Relaxed structures from a DFT study of the Ta adatom on Al-terminated D022 Al3Ta(101)

They can include metastable forms and reference structures, such as a clean host or a free molecule. Learned potentials proposed many of the starting structures, and made any amorphous part.

A slab (Al72Ta17), relaxed in r2SCAN with the first 32 atoms held:
89
Lattice="7.6705 -9.3292 0 7.6705 9.3292 0 0 0 24" pbc="T T F"
Al 7.671 -8.902 6.5
Al 5.753 -4.238 6.5
Al 9.588 -4.238 6.5
Al 3.835 0.427 6.5
Al 7.67 0.427 6.5
Al 11.506 0.427 6.5
Al 5.753 5.091 6.5
Al 9.588 5.091 6.5
Al 5.753 -6.964 7.374
Al 9.588 -6.964 7.374
Al 3.835 -2.3 7.374
Al 7.671 -2.3 7.374
Al 11.506 -2.3 7.374
Al 5.753 2.365 7.374
Al 9.588 2.365 7.374
Al 7.67 7.03 7.374
Al 7.671 -5.026 8.248
Al 1.918 -0.361 8.248
Al 5.753 -0.361 8.248
Al 9.588 -0.361 8.248
Al 13.423 -0.361 8.248
Al 3.835 4.303 8.248
Al 7.67 4.303 8.248
Al 11.506 4.303 8.248
Ta 7.67 -7.753 9.122
Ta 5.753 -3.088 9.122
Ta 9.588 -3.088 9.122
Ta 3.835 1.577 9.122
Ta 7.67 1.577 9.122
Ta 11.506 1.577 9.122
Ta 5.753 6.241 9.122
Ta 9.588 6.241 9.122
Al 5.747 -5.804 9.985
Al 9.586 -5.809 9.985
Al 3.838 -1.146 10.001
Al 7.672 -1.145 10.001
Al 11.502 -1.142 9.995
Al 5.76 3.517 9.968
Al 9.588 3.518 9.987
Al 7.668 8.191 9.986
Al 3.82 -3.873 10.869
Al 7.668 -3.864 10.896
Al 11.507 -3.849 10.851
Al 1.918 0.777 10.869
Al 5.76 0.79 10.887
Al 9.59 0.779 10.89
Al 13.417 0.79 10.884
Al 7.684 5.47 10.867
Al 3.863 2.753 11.722
Al 7.655 -6.586 11.753
Al 1.897 -1.908 11.765
Al 5.759 -1.923 11.781
Al 9.583 -1.933 11.804
Al 13.425 -1.907 11.765
Al 7.677 2.739 11.753
Al 11.506 2.745 11.77
Ta 7.67 -9.296 12.642
Ta 9.614 -4.672 12.633
Ta 5.71 -4.644 12.63
Ta 5.774 4.691 12.576
Ta 9.567 4.676 12.642
Ta 3.835 0.04 12.671
Ta 7.664 0.013 12.68
Ta 11.508 -0.011 12.661
Al 3.801 -2.683 13.434
Al 1.904 1.944 13.42
Al 11.526 -2.724 13.513
Al 5.814 1.934 13.518
Al 9.6 1.976 13.451
Al 13.405 1.962 13.498
Al 7.656 6.643 13.502
Al 7.675 -2.714 13.556
Ta 3.974 3.843 14.434
Al 7.504 -5.375 14.482
Al 1.901 -0.851 14.533
Al 5.765 -0.85 14.562
Al 9.593 -0.85 14.6
Al 13.428 -0.817 14.57
Al 7.613 3.87 14.607
Al 11.457 3.864 14.586
Al 7.652 -8.177 15.208
Al 5.591 -3.436 15.197
Al 3.835 1.146 15.241
Al 7.807 1.193 15.219
Al 11.463 1.191 15.188
Al 9.619 5.855 15.19
Al 9.644 -3.608 15.26
Al 5.756 5.864 15.25
Al 9.509 -6.289 15.9

A slab (Al72Ta17), relaxed in r2SCAN with the first 32 atoms held:
89
Lattice="7.6705 -9.3292 0 7.6705 9.3292 0 0 0 24" pbc="T T F"
Al 7.671 -8.902 6.5
Al 5.753 -4.238 6.5
Al 9.588 -4.238 6.5
Al 3.835 0.427 6.5
Al 7.67 0.427 6.5
Al 11.506 0.427 6.5
Al 5.753 5.091 6.5
Al 9.588 5.091 6.5
Al 5.753 -6.964 7.374
Al 9.588 -6.964 7.374
Al 3.835 -2.3 7.374
Al 7.671 -2.3 7.374
Al 11.506 -2.3 7.374
Al 5.753 2.365 7.374
Al 9.588 2.365 7.374
Al 7.67 7.03 7.374
Al 7.671 -5.026 8.248
Al 1.918 -0.361 8.248
Al 5.753 -0.361 8.248
Al 9.588 -0.361 8.248
Al 13.423 -0.361 8.248
Al 3.835 4.303 8.248
Al 7.67 4.303 8.248
Al 11.506 4.303 8.248
Ta 7.67 -7.753 9.122
Ta 5.753 -3.088 9.122
Ta 9.588 -3.088 9.122
Ta 3.835 1.577 9.122
Ta 7.67 1.577 9.122
Ta 11.506 1.577 9.122
Ta 5.753 6.241 9.122
Ta 9.588 6.241 9.122
Al 5.757 -5.803 10.003
Al 9.588 -5.811 9.991
Al 3.843 -1.146 9.995
Al 7.666 -1.149 9.99
Al 11.497 -1.137 9.977
Al 5.744 3.517 9.976
Al 9.592 3.521 9.989
Al 7.673 8.191 9.983
Al 3.841 -3.876 10.892
Al 7.671 -3.881 10.894
Al 11.5 -3.852 10.85
Al 1.923 0.809 10.886
Al 5.759 0.797 10.874
Al 9.58 0.793 10.866
Al 13.419 0.809 10.886
Al 7.67 5.437 10.851
Al 1.922 -1.922 11.743
Al 13.411 -1.904 11.734
Al 7.658 2.747 11.742
Al 7.677 -6.599 11.796
Al 5.763 -1.928 11.79
Al 9.585 -1.912 11.771
Al 3.835 2.748 11.751
Al 11.51 2.753 11.781
Ta 7.677 -9.316 12.627
Ta 9.618 -4.659 12.646
Ta 3.859 0.023 12.646
Ta 7.667 0.02 12.633
Ta 11.477 0.016 12.628
Ta 5.736 4.697 12.622
Ta 5.765 -4.662 12.689
Ta 9.555 4.688 12.653
Al 9.559 1.986 13.43
Al 7.654 6.62 13.392
Al 3.829 -2.702 13.49
Al 7.696 -2.702 13.509
Al 11.507 -2.693 13.485
Al 5.795 1.944 13.492
Al 13.425 1.971 13.527
Al 1.907 1.948 13.555
Al 2.019 -0.755 14.442
Al 13.323 -0.696 14.439
Ta 3.879 3.865 14.491
Al 5.796 -0.823 14.569
Al 9.562 -0.814 14.56
Al 7.606 3.793 14.572
Al 11.497 3.873 14.591
Al 7.739 -5.464 14.663
Al 5.748 -3.453 15.205
Al 9.64 -3.468 15.249
Al 3.931 1.189 15.238
Al 7.754 1.165 15.212
Al 11.382 1.246 15.168
Al 5.753 5.825 15.245
Al 9.566 5.83 15.192
Al 7.638 -8.21 15.268
Al 7.654 7.795 15.894

A slab (Al72Ta17), relaxed in r2SCAN with the first 32 atoms held:
89
Lattice="7.6705 -9.3292 0 7.6705 9.3292 0 0 0 24" pbc="T T F"
Al 7.671 -8.902 6.5
Al 5.753 -4.238 6.5
Al 9.588 -4.238 6.5
Al 3.835 0.427 6.5
Al 7.67 0.427 6.5
Al 11.506 0.427 6.5
Al 5.753 5.091 6.5
Al 9.588 5.091 6.5
Al 5.753 -6.964 7.374
Al 9.588 -6.964 7.374
Al 3.835 -2.3 7.374
Al 7.671 -2.3 7.374
Al 11.506 -2.3 7.374
Al 5.753 2.365 7.374
Al 9.588 2.365 7.374
Al 7.67 7.03 7.374
Al 7.671 -5.026 8.248
Al 1.918 -0.361 8.248
Al 5.753 -0.361 8.248
Al 9.588 -0.361 8.248
Al 13.423 -0.361 8.248
Al 3.835 4.303 8.248
Al 7.67 4.303 8.248
Al 11.506 4.303 8.248
Ta 7.67 -7.753 9.122
Ta 5.753 -3.088 9.122
Ta 9.588 -3.088 9.122
Ta 3.835 1.577 9.122
Ta 7.67 1.577 9.122
Ta 11.506 1.577 9.122
Ta 5.753 6.241 9.122
Ta 9.588 6.241 9.122
Al 5.755 -5.803 9.997
Al 9.58 -5.814 9.977
Al 3.835 -1.151 10.007
Al 7.661 -1.141 9.984
Al 11.506 -1.134 9.979
Al 5.761 3.515 9.977
Al 9.586 3.526 9.997
Al 7.68 8.188 9.984
Al 11.506 -3.875 10.824
Al 3.835 -3.883 10.894
Al 7.669 -3.868 10.887
Al 1.92 0.791 10.876
Al 5.75 0.792 10.876
Al 9.582 0.807 10.881
Al 13.43 0.807 10.882
Al 7.672 5.461 10.887
Al 9.581 -1.906 11.736
Al 13.431 -1.906 11.736
Al 3.835 2.75 11.718
Al 7.671 -6.585 11.773
Al 1.904 -1.926 11.789
Al 5.767 -1.926 11.789
Al 7.67 2.744 11.773
Al 11.506 2.744 11.777
Ta 9.621 -4.643 12.619
Ta 11.506 0.01 12.608
Ta 5.72 4.686 12.619
Ta 5.777 -4.659 12.676
Ta 0.02 0.025 12.656
Ta 3.835 0.018 12.652
Ta 7.65 0.025 12.656
Ta 9.564 4.67 12.676
Al 11.506 -2.707 13.385
Al 3.835 -2.704 13.462
Al 7.695 -2.711 13.53
Al 1.915 1.94 13.484
Al 5.755 1.94 13.485
Al 9.61 1.978 13.503
Al 13.402 1.979 13.504
Al 7.646 6.618 13.53
Al 9.506 -0.733 14.437
Al 13.506 -0.733 14.436
Ta 3.834 3.758 14.429
Al 7.729 -5.445 14.626
Al 1.935 -0.834 14.571
Al 5.736 -0.834 14.571
Al 7.613 3.884 14.626
Al 11.506 3.865 14.603
Al 7.693 -8.087 15.188
Al 5.702 -3.463 15.206
Al 9.708 -3.525 15.25
Al 7.649 1.242 15.188
Al 11.506 1.155 15.242
Al 5.633 5.803 15.249
Al 9.64 5.866 15.206
Al 3.834 1.109 15.255
Al 11.507 -1.453 15.913

A slab (Al72Ta17), relaxed in r2SCAN with the first 32 atoms held:
89
Lattice="7.6705 -9.3292 0 7.6705 9.3292 0 0 0 24" pbc="T T F"
Al 7.671 -8.902 6.5
Al 5.753 -4.238 6.5
Al 9.588 -4.238 6.5
Al 3.835 0.427 6.5
Al 7.67 0.427 6.5
Al 11.506 0.427 6.5
Al 5.753 5.091 6.5
Al 9.588 5.091 6.5
Al 5.753 -6.964 7.374
Al 9.588 -6.964 7.374
Al 3.835 -2.3 7.374
Al 7.671 -2.3 7.374
Al 11.506 -2.3 7.374
Al 5.753 2.365 7.374
Al 9.588 2.365 7.374
Al 7.67 7.03 7.374
Al 7.671 -5.026 8.248
Al 1.918 -0.361 8.248
Al 5.753 -0.361 8.248
Al 9.588 -0.361 8.248
Al 13.423 -0.361 8.248
Al 3.835 4.303 8.248
Al 7.67 4.303 8.248
Al 11.506 4.303 8.248
Ta 7.67 -7.753 9.122
Ta 5.753 -3.088 9.122
Ta 9.588 -3.088 9.122
Ta 3.835 1.577 9.122
Ta 7.67 1.577 9.122
Ta 11.506 1.577 9.122
Ta 5.753 6.241 9.122
Ta 9.588 6.241 9.122
Al 5.75 -5.809 9.996
Al 9.588 -5.806 9.994
Al 3.848 -1.143 9.991
Al 7.669 -1.144 9.996
Al 11.508 -1.144 9.996
Al 5.755 3.52 9.996
Al 9.588 3.516 9.993
Al 7.658 8.186 9.991
Al 3.833 -3.874 10.871
Al 7.67 -3.867 10.887
Al 11.506 -3.867 10.887
Al 1.918 0.789 10.882
Al 5.758 0.791 10.881
Al 9.588 0.783 10.88
Al 13.418 0.791 10.881
Al 7.673 5.455 10.871
Al 1.918 -1.908 11.741
Al 7.663 -6.584 11.765
Al 5.762 -1.919 11.789
Al 9.588 -1.929 11.767
Al 13.415 -1.919 11.788
Al 3.842 2.745 11.765
Al 7.663 2.745 11.774
Al 11.513 2.745 11.774
Ta 5.734 -4.643 12.643
Ta 9.588 -4.646 12.632
Ta 3.849 0.024 12.65
Ta 7.676 0.004 12.642
Ta 11.501 0.004 12.642
Ta 5.771 4.687 12.642
Ta 9.588 4.679 12.629
Ta 7.657 -9.305 12.65
Al 1.918 1.963 13.445
Al 3.808 -2.686 13.453
Al 7.705 -2.693 13.515
Al 11.471 -2.693 13.515
Al 5.765 1.956 13.497
Al 9.588 1.974 13.46
Al 13.411 1.956 13.497
Al 7.698 6.643 13.453
Al 7.564 -5.364 14.519
Al 1.918 -0.865 14.506
Al 3.943 3.966 14.518
Al 5.756 -0.783 14.554
Al 9.588 -0.84 14.569
Al 13.42 -0.784 14.553
Al 7.682 3.866 14.573
Al 11.495 3.865 14.573
Al 7.778 -8.127 15.22
Al 5.667 -3.408 15.18
Al 3.729 1.202 15.22
Al 7.734 1.205 15.175
Al 11.442 1.204 15.175
Al 9.588 5.827 15.201
Al 5.839 5.92 15.181
Al 9.588 -3.595 15.343
Ta 9.588 -6.268 15.912

A slab (Al72Ta17), relaxed in r2SCAN with the first 32 atoms held:
89
Lattice="7.6705 -9.3292 0 7.6705 9.3292 0 0 0 24" pbc="T T F"
Al 7.671 -8.902 6.5
Al 5.753 -4.238 6.5
Al 9.588 -4.238 6.5
Al 3.835 0.427 6.5
Al 7.67 0.427 6.5
Al 11.506 0.427 6.5
Al 5.753 5.091 6.5
Al 9.588 5.091 6.5
Al 5.753 -6.964 7.374
Al 9.588 -6.964 7.374
Al 3.835 -2.3 7.374
Al 7.671 -2.3 7.374
Al 11.506 -2.3 7.374
Al 5.753 2.365 7.374
Al 9.588 2.365 7.374
Al 7.67 7.03 7.374
Al 7.671 -5.026 8.248
Al 1.918 -0.361 8.248
Al 5.753 -0.361 8.248
Al 9.588 -0.361 8.248
Al 13.423 -0.361 8.248
Al 3.835 4.303 8.248
Al 7.67 4.303 8.248
Al 11.506 4.303 8.248
Ta 7.67 -7.753 9.122
Ta 5.753 -3.088 9.122
Ta 9.588 -3.088 9.122
Ta 3.835 1.577 9.122
Ta 7.67 1.577 9.122
Ta 11.506 1.577 9.122
Ta 5.753 6.241 9.122
Ta 9.588 6.241 9.122
Al 5.753 -5.823 9.998
Al 9.574 -5.804 9.98
Al 3.825 -1.145 9.973
Al 7.681 -1.149 9.986
Al 11.505 -1.142 10.001
Al 5.759 3.526 9.983
Al 9.598 3.521 9.983
Al 7.674 8.187 10.002
Al 5.759 0.771 10.848
Al 3.837 -3.874 10.867
Al 7.664 -3.889 10.865
Al 11.498 -3.851 10.883
Al 1.915 0.803 10.9
Al 9.591 0.788 10.885
Al 13.417 0.776 10.886
Al 7.683 5.472 10.885
Al 5.76 -1.924 11.734
Al 3.799 2.763 11.719
Al 7.7 2.751 11.738
Al 7.692 -6.602 11.796
Al 1.915 -1.92 11.797
Al 9.59 -1.916 11.782
Al 13.421 -1.931 11.785
Al 11.486 2.728 11.778
Ta 5.74 -4.672 12.613
Ta 9.567 -4.645 12.646
Ta 7.665 0.016 12.618
Ta 15.327 -0.003 12.642
Ta 5.761 4.679 12.602
Ta 9.619 4.678 12.642
Ta 3.871 0.045 12.72
Ta 11.491 0.006 12.676
Al 5.758 2.016 13.347
Al 7.638 -2.721 13.442
Al 3.874 -2.724 13.469
Al 11.519 -2.712 13.516
Al 9.556 1.949 13.542
Al 13.416 1.963 13.454
Al 7.667 6.642 13.523
Al 1.947 1.929 13.588
Al 3.743 3.763 14.413
Al 5.866 -1.011 14.541
Al 7.782 3.935 14.463
Al 7.652 -5.5 14.563
Al 1.861 -0.754 14.611
Al 9.561 -0.788 14.589
Al 13.418 -0.81 14.61
Al 11.521 3.852 14.584
Al 7.597 -8.134 15.204
Al 5.78 -3.612 15.219
Al 9.506 -3.441 15.155
Ta 4.089 0.933 15.203
Al 7.431 1.128 15.217
Al 11.569 1.204 15.204
Al 5.754 5.785 15.224
Al 9.667 5.885 15.183
Al 5.754 3.141 15.91

A slab (Al72Ta17), relaxed in r2SCAN with the first 32 atoms held:
89
Lattice="7.6705 -9.3292 0 7.6705 9.3292 0 0 0 24" pbc="T T F"
Al 7.671 -8.902 6.5
Al 5.753 -4.238 6.5
Al 9.588 -4.238 6.5
Al 3.835 0.427 6.5
Al 7.67 0.427 6.5
Al 11.506 0.427 6.5
Al 5.753 5.091 6.5
Al 9.588 5.091 6.5
Al 5.753 -6.964 7.374
Al 9.588 -6.964 7.374
Al 3.835 -2.3 7.374
Al 7.671 -2.3 7.374
Al 11.506 -2.3 7.374
Al 5.753 2.365 7.374
Al 9.588 2.365 7.374
Al 7.67 7.03 7.374
Al 7.671 -5.026 8.248
Al 1.918 -0.361 8.248
Al 5.753 -0.361 8.248
Al 9.588 -0.361 8.248
Al 13.423 -0.361 8.248
Al 3.835 4.303 8.248
Al 7.67 4.303 8.248
Al 11.506 4.303 8.248
Ta 7.67 -7.753 9.122
Ta 5.753 -3.088 9.122
Ta 9.588 -3.088 9.122
Ta 3.835 1.577 9.122
Ta 7.67 1.577 9.122
Ta 11.506 1.577 9.122
Ta 5.753 6.241 9.122
Ta 9.588 6.241 9.122
Al 5.74 -5.818 9.993
Al 9.569 -5.8 9.976
Al 3.835 -1.15 9.967
Al 7.678 -1.149 9.992
Al 11.506 -1.138 10.008
Al 5.772 3.529 9.977
Al 9.601 3.512 9.993
Al 7.664 8.18 9.992
Al 1.912 0.767 10.843
Al 5.759 0.766 10.842
Al 3.835 -3.886 10.869
Al 7.663 -3.866 10.881
Al 11.506 -3.835 10.917
Al 9.589 0.781 10.898
Al 13.422 0.782 10.897
Al 7.678 5.463 10.882
Al 3.833 2.8 11.677
Al 7.653 -6.584 11.752
Al 1.912 -1.927 11.763
Al 5.759 -1.927 11.763
Al 9.584 -1.923 11.788
Al 13.428 -1.922 11.789
Al 7.69 2.746 11.753
Al 11.505 2.72 11.81
Ta 5.733 -4.672 12.629
Ta 9.554 -4.636 12.642
Ta 0.015 0.018 12.643
Ta 7.655 0.018 12.644
Ta 5.787 4.694 12.641
Ta 9.608 4.658 12.63
Ta 3.836 0.03 12.674
Ta 11.506 0.007 12.693
Al 1.979 1.971 13.307
Al 5.69 1.976 13.301
Al 3.836 -2.733 13.462
Al 7.642 -2.701 13.498
Al 11.506 -2.721 13.525
Al 9.536 1.949 13.544
Al 13.476 1.951 13.538
Al 7.7 6.631 13.498
Al 7.592 -5.416 14.518
Al 7.75 3.916 14.519
Al 1.88 -0.896 14.555
Al 5.792 -0.902 14.556
Al 9.548 -0.795 14.577
Al 13.466 -0.787 14.583
Al 11.505 3.86 14.595
Al 8 -8.058 15.203
Al 5.702 -3.524 15.217
Al 9.512 -3.416 15.248
Ta 3.842 0.999 15.177
Al 11.511 1.221 15.188
Al 7.323 1.274 15.202
Al 9.639 5.808 15.217
Al 5.83 5.918 15.246
Al 10.074 -5.961 15.468
Al 5.269 3.372 15.466

A slab (Al72Ta17), relaxed in r2SCAN with the first 32 atoms held:
89
Lattice="7.6705 -9.3292 0 7.6705 9.3292 0 0 0 24" pbc="T T F"
Al 7.671 -8.902 6.5
Al 5.753 -4.238 6.5
Al 9.588 -4.238 6.5
Al 3.835 0.427 6.5
Al 7.67 0.427 6.5
Al 11.506 0.427 6.5
Al 5.753 5.091 6.5
Al 9.588 5.091 6.5
Al 5.753 -6.964 7.374
Al 9.588 -6.964 7.374
Al 3.835 -2.3 7.374
Al 7.671 -2.3 7.374
Al 11.506 -2.3 7.374
Al 5.753 2.365 7.374
Al 9.588 2.365 7.374
Al 7.67 7.03 7.374
Al 7.671 -5.026 8.248
Al 1.918 -0.361 8.248
Al 5.753 -0.361 8.248
Al 9.588 -0.361 8.248
Al 13.423 -0.361 8.248
Al 3.835 4.303 8.248
Al 7.67 4.303 8.248
Al 11.506 4.303 8.248
Ta 7.67 -7.753 9.122
Ta 5.753 -3.088 9.122
Ta 9.588 -3.088 9.122
Ta 3.835 1.577 9.122
Ta 7.67 1.577 9.122
Ta 11.506 1.577 9.122
Ta 5.753 6.241 9.122
Ta 9.588 6.241 9.122
Al 5.759 -5.818 9.982
Al 9.579 -5.807 9.987
Al 11.506 -1.15 10.008
Al 3.835 -1.136 9.992
Al 7.688 -1.138 9.991
Al 5.762 3.522 9.987
Al 9.582 3.511 9.982
Al 7.653 8.192 9.991
Al 3.835 -3.883 10.826
Al 7.66 -3.858 10.883
Al 11.506 -3.858 10.873
Al 1.899 0.794 10.874
Al 5.771 0.794 10.874
Al 9.595 0.777 10.895
Al 13.417 0.777 10.895
Al 7.681 5.471 10.883
Al 1.895 -1.889 11.725
Al 5.775 -1.889 11.724
Al 3.835 2.739 11.744
Al 11.506 2.745 11.742
Al 7.664 -6.589 11.78
Al 9.583 -1.935 11.804
Al 13.428 -1.935 11.804
Al 7.677 2.74 11.78
Ta 9.554 -4.667 12.632
Ta 5.697 -4.62 12.6
Ta 3.835 0.048 12.59
Ta 5.788 4.663 12.632
Ta 9.644 4.709 12.6
Ta 7.664 -9.294 12.688
Ta 7.677 0.035 12.688
Ta 11.506 -0.033 12.685
Al 3.835 -2.646 13.332
Al 7.65 -2.694 13.543
Al 1.938 1.895 13.52
Al 5.733 1.895 13.52
Al 9.634 1.976 13.465
Al 13.378 1.977 13.465
Al 7.691 6.635 13.543
Al 11.506 -2.755 13.567
Al 1.974 -0.882 14.429
Al 5.697 -0.881 14.429
Ta 3.835 3.802 14.405
Al 7.387 -5.303 14.529
Al 7.954 4.025 14.528
Al 9.589 -0.846 14.629
Al 13.422 -0.846 14.629
Al 11.506 3.838 14.579
Al 7.54 -8.107 15.22
Al 5.498 -3.409 15.223
Al 7.801 1.222 15.22
Al 11.506 1.171 15.219
Al 9.843 5.92 15.223
Al 9.554 -3.584 15.274
Al 5.787 5.745 15.274
Al 9.369 -6.216 15.93
Al 5.972 3.113 15.93

A slab (Al72Ta17), relaxed in r2SCAN with the first 32 atoms held:
89
Lattice="7.6705 -9.3292 0 7.6705 9.3292 0 0 0 24" pbc="T T F"
Al 7.671 -8.902 6.5
Al 5.753 -4.238 6.5
Al 9.588 -4.238 6.5
Al 3.835 0.427 6.5
Al 7.67 0.427 6.5
Al 11.506 0.427 6.5
Al 5.753 5.091 6.5
Al 9.588 5.091 6.5
Al 5.753 -6.964 7.374
Al 9.588 -6.964 7.374
Al 3.835 -2.3 7.374
Al 7.671 -2.3 7.374
Al 11.506 -2.3 7.374
Al 5.753 2.365 7.374
Al 9.588 2.365 7.374
Al 7.67 7.03 7.374
Al 7.671 -5.026 8.248
Al 1.918 -0.361 8.248
Al 5.753 -0.361 8.248
Al 9.588 -0.361 8.248
Al 13.423 -0.361 8.248
Al 3.835 4.303 8.248
Al 7.67 4.303 8.248
Al 11.506 4.303 8.248
Ta 7.67 -7.753 9.122
Ta 5.753 -3.088 9.122
Ta 9.588 -3.088 9.122
Ta 3.835 1.577 9.122
Ta 7.67 1.577 9.122
Ta 11.506 1.577 9.122
Ta 5.753 6.241 9.122
Ta 9.588 6.241 9.122
Al 5.746 -5.8 9.996
Al 9.579 -5.816 9.96
Al 3.842 -1.156 10.006
Al 7.662 -1.14 9.99
Al 11.51 -1.136 9.979
Al 5.768 3.52 9.982
Al 9.588 3.524 10.001
Al 7.664 8.181 9.989
Al 11.514 -3.856 10.828
Al 3.836 -3.888 10.888
Al 7.653 -3.863 10.867
Al 1.924 0.762 10.864
Al 5.756 0.796 10.884
Al 9.583 0.808 10.896
Al 13.428 0.802 10.88
Al 7.671 5.463 10.889
Al 7.677 -6.583 11.745
Al 9.586 -1.908 11.746
Al 3.825 2.767 11.708
Al 1.893 -1.923 11.77
Al 5.776 -1.924 11.799
Al 13.4 -1.928 11.77
Al 11.512 2.744 11.794
Al 7.68 2.751 11.784
Ta 9.605 -4.639 12.538
Ta 0.01 0.012 12.641
Ta 11.524 0.014 12.616
Ta 5.728 4.695 12.619
Ta 5.774 -4.652 12.684
Ta 3.847 0.026 12.66
Ta 7.652 0.031 12.687
Ta 9.575 4.676 12.669
Al 3.812 -2.692 13.429
Al 1.905 1.908 13.44
Al 7.733 -2.711 13.502
Al 11.393 -2.735 13.48
Al 5.75 2.001 13.486
Al 9.621 1.987 13.541
Al 13.44 1.986 13.499
Al 7.647 6.61 13.537
Al 13.499 -0.743 14.442
Ta 3.755 3.807 14.409
Al 7.832 -5.372 14.495
Al 1.939 -0.863 14.529
Al 9.555 -0.644 14.479
Al 5.773 -0.808 14.614
Al 7.647 3.914 14.628
Al 11.505 3.874 14.613
Al 7.697 -8.2 15.197
Al 5.63 -3.418 15.165
Al 3.888 1.109 15.239
Al 11.611 1.171 15.246
Al 7.601 1.281 15.219
Al 5.621 5.8 15.244
Al 9.667 5.859 15.217
Al 11.512 -1.473 15.924
Al 9.576 -6.605 16.11

A slab (Al72Ta17), relaxed in r2SCAN with the first 32 atoms held:
89
Lattice="7.6705 -9.3292 0 7.6705 9.3292 0 0 0 24" pbc="T T F"
Al 7.671 -8.902 6.5
Al 5.753 -4.238 6.5
Al 9.588 -4.238 6.5
Al 3.835 0.427 6.5
Al 7.67 0.427 6.5
Al 11.506 0.427 6.5
Al 5.753 5.091 6.5
Al 9.588 5.091 6.5
Al 5.753 -6.964 7.374
Al 9.588 -6.964 7.374
Al 3.835 -2.3 7.374
Al 7.671 -2.3 7.374
Al 11.506 -2.3 7.374
Al 5.753 2.365 7.374
Al 9.588 2.365 7.374
Al 7.67 7.03 7.374
Al 7.671 -5.026 8.248
Al 1.918 -0.361 8.248
Al 5.753 -0.361 8.248
Al 9.588 -0.361 8.248
Al 13.423 -0.361 8.248
Al 3.835 4.303 8.248
Al 7.67 4.303 8.248
Al 11.506 4.303 8.248
Ta 7.67 -7.753 9.122
Ta 5.753 -3.088 9.122
Ta 9.588 -3.088 9.122
Ta 3.835 1.577 9.122
Ta 7.67 1.577 9.122
Ta 11.506 1.577 9.122
Ta 5.753 6.241 9.122
Ta 9.588 6.241 9.122
Al 5.749 -5.825 9.989
Al 9.595 -5.807 9.991
Al 3.823 -1.142 9.98
Al 7.677 -1.143 9.97
Al 11.512 -1.145 9.994
Al 5.751 3.519 9.992
Al 9.587 3.515 9.983
Al 7.674 8.186 9.994
Al 3.829 -3.899 10.852
Al 7.661 -3.879 10.855
Al 11.504 -3.869 10.883
Al 1.92 0.817 10.911
Al 5.747 0.806 10.874
Al 9.608 0.788 10.865
Al 13.424 0.77 10.864
Al 7.673 5.46 10.89
Al 5.771 -1.901 11.729
Al 9.583 -1.915 11.745
Al 7.7 -6.58 11.762
Al 1.887 -1.918 11.791
Al 13.423 -1.934 11.775
Al 3.837 2.744 11.803
Al 7.682 2.728 11.766
Al 11.472 2.724 11.78
Ta 5.744 -4.644 12.609
Ta 9.542 -4.618 12.638
Ta 7.697 0.013 12.556
Ta 11.523 0.004 12.649
Ta 15.311 0.005 12.628
Ta 5.754 4.672 12.628
Ta 9.601 4.666 12.666
Ta 3.842 0.054 12.755
Al 3.872 -2.735 13.346
Al 13.46 1.988 13.388
Al 7.622 -2.678 13.452
Al 11.502 -2.707 13.474
Al 5.873 1.94 13.522
Al 9.527 1.899 13.536
Al 7.647 6.65 13.537
Al 1.894 1.995 13.593
Al 9.551 -0.866 14.426
Al 6 -0.636 14.55
Al 11.536 3.774 14.518
Al 3.706 3.898 14.472
Al 7.722 4.016 14.496
Al 7.628 -5.431 14.572
Al 13.421 -0.821 14.603
Al 1.746 -0.606 14.605
Al 9.714 5.899 15.124
Al 7.531 -8.063 15.241
Al 5.718 -3.515 15.17
Al 9.505 -3.424 15.175
Ta 3.905 1.088 15.246
Al 11.703 1.202 15.153
Al 5.668 5.833 15.229
Al 3.89 -1.565 15.804
Al 5.724 3.17 15.92
